Relaxed structures: Im-3m Fe(110) on P-3m1 Co2AlSi2(0001)

7 cells of Fe(110) on 3 of Co2AlSi2(0001), with [1-10] along [11-20]; the film is strained by +1.0% and −3.8% in the plane and +1.6% along its normal. The learned potential PET-MAD placed the film on the substrate, for up to three pairs of terminations. DFT then relaxed up to 6 Å on each side of the interface, with the rest of the substrate held and the rest of the film rigid, and the same atoms of each slab alone.

The interface (Al9Co18Fe42Si18), relaxed in r2SCAN+rVV10:
87
Lattice="3.8839 0 0 -1.9419 10.0906 0 0 0 38.4" pbc="T T F"
Si 0 2.247 7.05
Si 1.942 5.611 7.05
Si 0 8.974 7.05
Co 1.943 1.126 7.793
Co 0.001 4.49 7.793
Co 1.943 7.853 7.793
Al 0 0.006 8.463
Al 1.942 3.369 8.463
Al 0 6.733 8.463
Co 0 2.248 9.338
Co 1.942 5.611 9.338
Co 0 8.975 9.338
Si 1.942 1.126 10.128
Si 0 4.49 10.128
Si 1.942 7.853 10.128
Si -0.001 2.244 11.564
Si 1.941 5.608 11.564
Si -0.001 8.971 11.564
Co 1.942 1.121 12.4
Co 0 4.485 12.4
Co 1.942 7.848 12.4
Al 0 0 13.142
Al 1.942 3.364 13.142
Al 0 6.727 13.142
Co 0 2.242 13.883
Co 1.942 5.606 13.883
Co 0 8.969 13.883
Si 1.948 1.125 14.729
Si 0.005 4.482 14.734
Si 1.938 7.842 14.722
Si 1.954 5.597 16.146
Si -0.006 8.972 16.127
Si 0.019 2.259 16.153
Co 1.957 1.139 16.971
Co 0.028 4.48 16.99
Co 1.941 7.85 16.957
Al 3.878 0.011 17.672
Al 0.006 6.733 17.683
Al 1.992 3.367 17.78
Co -0.066 8.972 18.499
Co 0.076 2.234 18.581
Co 1.976 5.638 18.556
Si 2.081 1.063 19.215
Si 0.054 4.526 19.233
Si 1.804 7.893 19.193
Fe 0.854 6.372 20.928
Fe 0.814 9.303 20.971
Fe 0.812 0.663 21.081
Fe 2.803 2.122 21.128
Fe 0.839 3.481 21.113
Fe 2.742 4.962 21.15
Fe -1.058 7.85 21.186
Fe 2.792 0.634 23.12
Fe 0.851 2.086 23.148
Fe 0.847 4.979 23.122
Fe -1.085 6.406 23.148
Fe 0.859 7.846 23.092
Fe -1.092 9.304 23.133
Fe 2.791 3.526 23.166
Fe 0.855 0.641 25.167
Fe 2.8 2.081 25.17
Fe 0.859 3.535 25.172
Fe 2.797 4.975 25.171
Fe 0.858 6.418 25.163
Fe -1.081 7.855 25.156
Fe 0.857 9.292 25.157
Fe 2.801 0.646 27.211
Fe 0.86 2.087 27.211
Fe 2.801 3.529 27.211
Fe 0.86 4.97 27.211
Fe -1.082 6.412 27.211
Fe 0.86 7.854 27.211
Fe -1.082 9.295 27.211
Fe 0.86 0.646 29.261
Fe 2.801 2.087 29.261
Fe 0.86 3.529 29.261
Fe 2.801 4.97 29.261
Fe 0.86 6.412 29.261
Fe -1.082 7.854 29.261
Fe 0.86 9.295 29.261
Fe 2.801 0.646 31.311
Fe 0.86 2.087 31.311
Fe 2.801 3.529 31.311
Fe 0.86 4.97 31.311
Fe -1.082 6.412 31.311
Fe 0.86 7.854 31.311
Fe -1.082 9.295 31.311

The strained slab of Im-3m Fe(110) alone (Fe42), relaxed in r2SCAN+rVV10:
42
Lattice="3.8839 0 0 -1.9419 10.0906 0 0 0 24" pbc="T T F"
Fe 0.869 0.652 6.918
Fe 2.811 2.093 6.918
Fe 0.869 3.535 6.918
Fe 2.811 4.976 6.918
Fe 0.869 6.418 6.918
Fe -1.073 7.859 6.918
Fe 0.869 9.301 6.918
Fe 2.811 0.652 8.934
Fe 0.869 2.093 8.934
Fe 2.811 3.535 8.934
Fe 0.869 4.976 8.934
Fe -1.073 6.418 8.934
Fe 0.869 7.859 8.934
Fe -1.073 9.301 8.934
Fe 0.869 0.652 10.975
Fe 2.811 2.093 10.975
Fe 0.869 3.535 10.975
Fe 2.811 4.976 10.975
Fe 0.869 6.418 10.975
Fe -1.073 7.859 10.975
Fe 0.869 9.301 10.975
Fe 2.811 0.652 13.025
Fe 0.869 2.093 13.025
Fe 2.811 3.535 13.025
Fe 0.869 4.976 13.025
Fe -1.073 6.418 13.025
Fe 0.869 7.859 13.025
Fe -1.073 9.301 13.025
Fe 0.869 0.652 15.075
Fe 2.811 2.093 15.075
Fe 0.869 3.535 15.075
Fe 2.811 4.976 15.075
Fe 0.869 6.418 15.075
Fe -1.073 7.859 15.075
Fe 0.869 9.301 15.075
Fe 2.811 0.652 17.125
Fe 0.869 2.093 17.125
Fe 2.811 3.535 17.125
Fe 0.869 4.976 17.125
Fe -1.073 6.418 17.125
Fe 0.869 7.859 17.125
Fe -1.073 9.301 17.125
